Relaxed crystal structures

Bi7Cu8TcO8Se8 (P4mm), relaxed in r2SCAN:
{"group": "P4mm", "cell": {"a": 7.836, "c": 8.971}, "sites": [["Tc", "1a", 0, 0, 0.4423], ["Bi", "1b", 0.5, 0.5, 0.3511], ["Bi", "2c", 0.5, 0, 0.3535], ["Bi", "4d", 0.2567, 0.2567, 0.6413], ["O", "4e", 0.2493, 0, 0.4989], ["O", "4f", 0.2497, 0.5, 0.499], ["Cu", "4e", 0.2472, 0, 0], ["Cu", "4f", 0.2535, 0.5, 0.0084], ["Se", "1a", 0, 0, 0.825], ["Se", "1b", 0.5, 0.5, 0.8251], ["Se", "2c", 0.5, 0, 0.831], ["Se", "4d", 0.2475, 0.2475, 0.1744]]}

Bi8Cu7RuO8Se8 (P-4m2), relaxed in r2SCAN:
{"group": "P-4m2", "cell": {"a": 7.828, "c": 9.145}, "sites": [["Ru", "1a", 0, 0, 0], ["Cu", "1b", 0.5, 0.5, 0], ["Cu", "2g", 0, 0.5, -0.0061], ["Cu", "4h", 0.252, 0.252, 0], ["O", "1c", 0.5, 0.5, 0.5], ["O", "1d", 0, 0, 0.5], ["O", "2g", 0, 0.5, 0.5016], ["O", "4i", 0.2508, 0.2508, 0.5], ["Se", "4j", 0.2537, 0, 0.1789], ["Se", "4k", 0.2477, 0.5, 0.1693], ["Bi", "4j", 0.2505, 0, 0.6372], ["Bi", "4k", 0.2509, 0.5, 0.6384]]}

SrBi7Cu7RuO8Se8 (Pm), relaxed in r2SCAN:
{"group": "Pm", "cell": {"a": 7.898, "b": 7.897, "c": 9.114, "beta": 89.85}, "sites": [["Ru", "1a", 0.0046, 0, 0.0029], ["Cu", "1b", 0.5037, 0.5, -0.0003], ["Cu", "1b", -0.001, 0.5, 1.0029], ["Cu", "1a", 0.4982, 0, -0.0074], ["Cu", "2c", 0.2531, 0.2527, -0.0017], ["Cu", "2c", 0.748, 0.255, -0.0005], ["O", "1b", 0.5037, 0.5, 0.5016], ["O", "1a", 0.988, 0, 0.4928], ["O", "1b", -0.0032, 0.5, 0.5019], ["O", "1a", 0.5121, 0, 0.492], ["O", "2c", 0.2504, 0.2619, 0.4942], ["O", "2c", 0.75, 0.2545, 0.5008], ["Se", "1a", 0.2601, 0, 0.17], ["Se", "1a", 0.7412, 0, 0.1616], ["Se", "2c", 1.0002, 0.2567, 0.8335], ["Se", "1b", 0.2524, 0.5, 0.1682], ["Se", "1b", 0.7501, 0.5, 0.1733], ["Se", "2c", 0.5018, 0.2526, 0.8282], ["Sr", "1a", 0.2497, 0, 0.6548], ["Bi", "1a", 0.7472, 0, 0.628], ["Bi", "2c", 0.0028, 0.2507, 0.3671], ["Bi", "1b", 0.2519, 0.5, 0.632], ["Bi", "1b", 0.7472, 0.5, 0.6367], ["Bi", "2c", 0.4979, 0.2505, 0.3647]]}

CaBi7Cu7TcO8Se8 (Pm), relaxed in r2SCAN:
{"group": "Pm", "cell": {"a": 7.877, "b": 7.871, "c": 9.104, "beta": 89.99}, "sites": [["Tc", "1a", 0.0022, 0, 0.0001], ["Cu", "1b", 0.5023, 0.5, 0.9973], ["Cu", "1b", 0.9994, 0.5, 0.006], ["Cu", "1a", 0.4947, 0, 0.989], ["Cu", "2c", 0.2567, 0.256, 0.9982], ["Cu", "2c", 0.7446, 0.2564, 0.9973], ["O", "1b", 0.503, 0.5, 0.5019], ["O", "1a", 0.9938, 0, 0.4985], ["O", "1b", 0.9979, 0.5, 0.5017], ["O", "1a", 0.5074, 0, 0.4974], ["O", "2c", 0.2501, 0.2562, 0.4986], ["O", "2c", 0.7509, 0.2526, 0.5017], ["Se", "1a", 0.2616, 0, 0.1717], ["Se", "1a", 0.7378, 0, 0.1639], ["Se", "2c", 0.0031, 0.2586, 0.8289], ["Se", "1b", 0.2535, 0.5, 0.1706], ["Se", "1b", 0.7486, 0.5, 0.1717], ["Se", "2c", 0.499, 0.2505, 0.8236], ["Ca", "1a", 0.252, 0, 0.636], ["Bi", "1a", 0.747, 0, 0.6316], ["Bi", "2c", 0.0034, 0.2496, 0.3697], ["Bi", "1b", 0.2532, 0.5, 0.6355], ["Bi", "1b", 0.7478, 0.5, 0.6385], ["Bi", "2c", 0.497, 0.2495, 0.3662]]}

NaBi7Cu7RuO8Se8 (Pm), relaxed in r2SCAN:
{"group": "Pm", "cell": {"a": 7.873, "b": 7.875, "c": 9.182, "beta": 89.84}, "sites": [["Ru", "1a", 0.0036, 0, -0.0031], ["Cu", "1b", 0.5057, 0.5, 0.9947], ["Cu", "1b", 0.9979, 0.5, 0.0061], ["Cu", "1a", 0.4962, 0, 0.9868], ["Cu", "2c", 0.2563, 0.2536, 0.9974], ["Cu", "2c", 0.7468, 0.2566, 0.9956], ["O", "1b", 0.5044, 0.5, 0.5031], ["O", "1a", 0.9842, 0, 0.4906], ["O", "1b", 0.9964, 0.5, 0.5047], ["O", "1a", 0.5161, 0, 0.4877], ["O", "2c", 0.2508, 0.264, 0.4933], ["O", "2c", 0.7499, 0.2563, 0.5029], ["Se", "1a", 0.2594, 0, 0.1627], ["Se", "1a", 0.7426, 0, 0.1529], ["Se", "2c", 0.0036, 0.2569, 0.8378], ["Se", "1b", 0.2552, 0.5, 0.1664], ["Se", "1b", 0.749, 0.5, 0.1721], ["Se", "2c", 0.5011, 0.2514, 0.8246], ["Na", "1a", 0.2535, 0, 0.6252], ["Bi", "1a", 0.7442, 0, 0.6266], ["Bi", "2c", 0.0041, 0.2506, 0.3723], ["Bi", "1b", 0.2535, 0.5, 0.6321], ["Bi", "1b", 0.7446, 0.5, 0.6391], ["Bi", "2c", 0.4958, 0.2504, 0.3679]]}

NaBi7Cu7RuO8Se8 (Pm), relaxed in HSEsol:
{"group": "Pm", "cell": {"a": 7.815, "b": 7.825, "c": 8.972, "beta": 89.86}, "sites": [["Ru", "1a", 0.0028, 0, -0.004], ["Cu", "1b", 0.5056, 0.5, 0.9951], ["Cu", "1b", 0.9987, 0.5, 0.0116], ["Cu", "1a", 0.4958, 0, 0.9808], ["Cu", "2c", 0.2573, 0.2547, 0.9974], ["Cu", "2c", 0.7465, 0.2578, 0.9959], ["O", "1b", 0.5044, 0.5, 0.5029], ["O", "1a", 0.9836, 0, 0.4895], ["O", "1b", 0.9968, 0.5, 0.5044], ["O", "1a", 0.5165, 0, 0.4873], ["O", "2c", 0.2509, 0.2642, 0.4928], ["O", "2c", 0.7499, 0.2561, 0.5032], ["Se", "1a", 0.2578, 0, 0.1633], ["Se", "1a", 0.7431, 0, 0.1541], ["Se", "2c", 0.0036, 0.2568, 0.8361], ["Se", "1b", 0.2567, 0.5, 0.1708], ["Se", "1b", 0.7483, 0.5, 0.178], ["Se", "2c", 0.5019, 0.2534, 0.8198], ["Na", "1a", 0.2536, 0, 0.627], ["Bi", "1a", 0.7443, 0, 0.6267], ["Bi", "2c", 0.0037, 0.2512, 0.3721], ["Bi", "1b", 0.2542, 0.5, 0.6324], ["Bi", "1b", 0.7443, 0.5, 0.6394], ["Bi", "2c", 0.4962, 0.2508, 0.3677]]}

KBi7Cu7RuO8Se8 (Pm), relaxed in r2SCAN:
{"group": "Pm", "cell": {"a": 7.909, "b": 7.905, "c": 9.249, "beta": 89.9}, "sites": [["Ru", "1a", 0.003, 0, 0.0017], ["Cu", "1b", 0.5069, 0.5, 0.9974], ["Cu", "1b", 0.9967, 0.5, 0.0098], ["Cu", "1a", 0.4982, 0, 0.9867], ["Cu", "2c", 0.2578, 0.253, 0.9971], ["Cu", "2c", 0.7482, 0.2568, 0.9992], ["O", "1b", 0.5056, 0.5, 0.5031], ["O", "1a", 0.9766, 0, 0.4822], ["O", "1b", 0.9948, 0.5, 0.5041], ["O", "1a", 0.5218, 0, 0.4815], ["O", "2c", 0.2502, 0.2711, 0.4868], ["O", "2c", 0.75, 0.258, 0.502], ["Se", "1a", 0.2615, 0, 0.1616], ["Se", "1a", 0.7415, 0, 0.1537], ["Se", "2c", 1.0019, 0.2583, 0.844], ["Se", "1b", 0.2561, 0.5, 0.1651], ["Se", "1b", 0.7494, 0.5, 0.1758], ["Se", "2c", 0.506, 0.2547, 0.8294], ["K", "1a", 0.2499, 0, 0.6593], ["Bi", "1a", 0.7449, 0, 0.6207], ["Bi", "2c", 0.0017, 0.2527, 0.3695], ["Bi", "1b", 0.2531, 0.5, 0.6268], ["Bi", "1b", 0.7447, 0.5, 0.6368], ["Bi", "2c", 0.496, 0.2518, 0.366]]}

NaBi7Cu7TcO8Se8 (Pm), relaxed in r2SCAN:
{"group": "Pm", "cell": {"a": 7.871, "b": 7.863, "c": 9.211, "beta": 89.92}, "sites": [["Tc", "1a", 0.0039, 0, -0.0028], ["Cu", "1b", 0.5052, 0.5, 0.9951], ["Cu", "1b", 0.9988, 0.5, 0.007], ["Cu", "1a", 0.4955, 0, 0.9848], ["Cu", "2c", 0.2616, 0.2591, 0.9971], ["Cu", "2c", 0.744, 0.2608, 0.9953], ["O", "1b", 0.5045, 0.5, 0.5031], ["O", "1a", 0.9844, 0, 0.4908], ["O", "1b", 0.9964, 0.5, 0.505], ["O", "1a", 0.5159, 0, 0.4877], ["O", "2c", 0.251, 0.2639, 0.4932], ["O", "2c", 0.7499, 0.2563, 0.5027], ["Se", "1a", 0.2607, 0, 0.1625], ["Se", "1a", 0.7423, 0, 0.1512], ["Se", "2c", 0.0043, 0.2566, 0.838], ["Se", "1b", 0.2555, 0.5, 0.1684], ["Se", "1b", 0.749, 0.5, 0.1728], ["Se", "2c", 0.5014, 0.2519, 0.823], ["Na", "1a", 0.2538, 0, 0.6246], ["Bi", "1a", 0.7441, 0, 0.6259], ["Bi", "2c", 0.0039, 0.2509, 0.3731], ["Bi", "1b", 0.2546, 0.5, 0.6322], ["Bi", "1b", 0.7445, 0.5, 0.6389], ["Bi", "2c", 0.4951, 0.2504, 0.3679]]}
